Relaxed structures from a DFT study of these cases:
- C in place of one Co atom 0.7 Å below the Si-terminated CoSi2(111) surface
- C in place of one Co atom 3.8 Å below the Si-terminated CoSi2(111) surface

They can include metastable forms, forms that only their symmetry keeps from distorting, and reference structures, such as a clean host or a free molecule. Many lattices were held, and may come from another functional. Learned potentials proposed many of the starting structures, and made any amorphous part.

A slab (1 C, 15 Co and 32 Si atoms), relaxed in rev-vdW-DF2 with the first 12 atoms held:
48
Lattice="7.5604 0 0 -3.7802 6.5475 0 0 0 24.3" pbc="T T F"
Si 0 2.183 5.5
Si 3.78 2.183 5.5
Si -1.89 5.456 5.5
Si 1.89 5.456 5.5
Co 1.89 1.091 6.272
Co 5.67 1.091 6.272
Co 0 4.365 6.272
Co 3.78 4.365 6.272
Si 0 0 7.043
Si 3.78 0 7.043
Si -1.89 3.274 7.043
Si 1.89 3.274 7.043
Si 5.67 1.091 8.545
Si 1.89 1.095 8.559
Si 0.003 4.363 8.559
Si 3.777 4.364 8.56
Co -0.001 0.001 9.363
Co 3.781 0.001 9.363
Co -1.89 3.273 9.363
Co 1.89 3.274 9.405
Si -1.89 5.456 10.143
Si -0.004 2.18 10.172
Si 3.784 2.18 10.173
Si 1.89 5.461 10.173
Si -1.89 3.281 11.655
Si 1.89 3.274 11.702
Si -3.775 6.545 11.655
Si -0.006 6.545 11.655
Co -0.015 2.174 12.518
Co 3.795 2.174 12.519
Co -1.89 5.457 12.478
Co 1.89 5.474 12.519
Si 5.67 1.092 13.143
Si 1.89 1.073 13.239
Si -0.016 4.375 13.239
Si 3.796 4.375 13.239
Si 0.102 2.242 14.757
Si 3.677 2.242 14.757
Si 1.89 5.338 14.757
Si -1.891 5.456 14.762
Co 1.889 1.085 15.603
Co -0.007 4.369 15.603
Co 3.786 4.369 15.603
C 5.669 1.09 16.199
Si 3.949 0.098 16.282
Si 7.39 0.098 16.282
Si 5.67 3.077 16.282
Si 1.89 3.274 16.3

A slab (1 C, 15 Co and 32 Si atoms), relaxed in rev-vdW-DF2 with the first 12 atoms held:
48
Lattice="7.5604 0 0 -3.7802 6.5475 0 0 0 24.3" pbc="T T F"
Si 0 2.183 5.5
Si 3.78 2.183 5.5
Si -1.89 5.456 5.5
Si 1.89 5.456 5.5
Co 1.89 1.091 6.272
Co 5.67 1.091 6.272
Co 0 4.365 6.272
Co 3.78 4.365 6.272
Si 0 0 7.043
Si 3.78 0 7.043
Si -1.89 3.274 7.043
Si 1.89 3.274 7.043
Si 1.892 1.095 8.562
Si 5.675 1.088 8.554
Si 0.004 4.363 8.558
Si 3.778 4.362 8.562
Co -1.884 3.271 9.353
Co 1.883 3.277 9.393
Co -3.779 6.546 9.36
Co 0.006 6.543 9.353
Si 3.786 2.179 10.14
Si -1.888 5.455 10.124
Si -0.004 2.176 10.174
Si 1.893 5.463 10.174
Si 3.794 0.005 11.655
Si 1.871 3.285 11.7
Si 5.673 3.259 11.655
Si -3.775 6.544 11.662
Co -1.872 5.446 12.434
Co -0.034 2.155 12.526
Co 3.782 2.181 12.452
Co 1.897 5.499 12.526
Si 1.898 1.065 13.195
Si 0.003 4.363 13.214
Si 3.807 4.371 13.195
Si 5.643 1.107 13.309
Si 3.674 2.244 14.699
Si -1.863 5.44 14.718
Si 0.084 2.21 14.76
Si 1.908 5.369 14.76
C 5.285 1.315 15.373
Co 1.887 1.092 15.554
Co 0.033 4.346 15.561
Co 3.778 4.367 15.554
Si 3.85 0.064 16.157
Si 1.931 3.25 16.233
Si 5.649 3.182 16.158
Si -3.538 6.408 16.343

A slab (1 C, 15 Co and 32 Si atoms), relaxed in rev-vdW-DF2 with the first 12 atoms held:
48
Lattice="7.5604 0 0 -3.7802 6.5475 0 0 0 24.3" pbc="T T F"
Si 0 2.183 5.5
Si 3.78 2.183 5.5
Si -1.89 5.456 5.5
Si 1.89 5.456 5.5
Co 1.89 1.091 6.272
Co 5.67 1.091 6.272
Co 0 4.365 6.272
Co 3.78 4.365 6.272
Si 0 0 7.043
Si 3.78 0 7.043
Si -1.89 3.274 7.043
Si 1.89 3.274 7.043
Si 5.681 1.099 8.54
Si -0.002 4.352 8.54
Si 3.791 4.359 8.544
Si 1.882 1.096 8.581
Co -1.885 3.27 9.349
Co 1.894 3.312 9.428
Co 0.019 6.536 9.377
Co 3.749 6.525 9.428
Si 1.879 5.463 10.013
Si 0.004 2.18 10.091
Si 3.784 2.191 10.109
Si -1.895 5.448 10.109
Si 3.726 0.031 11.62
Si -1.843 3.246 11.617
Si 1.987 3.348 11.728
Si 3.763 6.425 11.729
Co 0.068 2.142 12.402
Co 3.859 2.12 12.435
Co -1.797 5.417 12.435
C 2.375 5.175 12.644
Si 1.945 1.059 13.239
Si 5.748 1.184 13.228
Si -0.042 4.25 13.228
Si 3.996 4.239 13.298
Si 2.019 5.382 14.644
Si 0.118 2.114 14.777
Si 3.852 2.122 14.793
Si -1.802 5.424 14.793
Co 5.775 0.996 15.434
Co 0.134 4.321 15.434
Co 1.988 1.034 15.534
Co 3.883 4.305 15.548
Si -1.764 3.2 16.171
Si 1.99 3.225 16.218
Si -3.689 6.486 16.218
Si 0.109 6.484 16.19

A slab (1 C, 15 Co and 32 Si atoms), relaxed in rev-vdW-DF2 with the first 12 atoms held:
48
Lattice="7.5604 0 0 -3.7802 6.5475 0 0 0 24.3" pbc="T T F"
Si 0 2.183 5.5
Si 3.78 2.183 5.5
Si -1.89 5.456 5.5
Si 1.89 5.456 5.5
Co 1.89 1.091 6.272
Co 5.67 1.091 6.272
Co 0 4.365 6.272
Co 3.78 4.365 6.272
Si 0 0 7.043
Si 3.78 0 7.043
Si -1.89 3.274 7.043
Si 1.89 3.274 7.043
Si 5.664 1.077 8.544
Si 0.009 4.378 8.543
Si 3.769 4.371 8.543
Si 1.888 1.092 8.577
Co -1.889 3.273 9.338
Co 1.887 3.321 9.409
Co 0.036 6.527 9.41
Co 3.738 6.526 9.409
Si -0.013 2.19 10.074
Si 3.798 2.184 10.077
Si -1.883 5.441 10.077
Si 1.883 5.46 10.261
Si 0.091 0.066 11.634
Si 1.878 3.16 11.633
Si -1.883 3.269 11.626
Si 3.714 0.038 11.665
Co -0.003 2.184 12.42
Co 3.762 2.21 12.402
Co -1.923 5.458 12.402
C 1.555 5.652 12.487
Si 1.897 1.087 13.247
Si 5.642 1.092 13.172
Si 3.892 4.3 13.223
Si -0.014 4.389 13.172
Si 3.775 2.163 14.75
Si -1.877 5.469 14.75
Si 1.881 5.461 14.695
Si 0.011 2.175 14.755
Co 5.671 1.064 15.428
Co 0.023 4.377 15.427
Co 3.753 4.38 15.425
Co 1.89 1.091 15.52
Si 5.665 3.276 16.115
Si -0.002 0.005 16.179
Si 1.884 3.272 16.179
Si 0.003 6.545 16.182
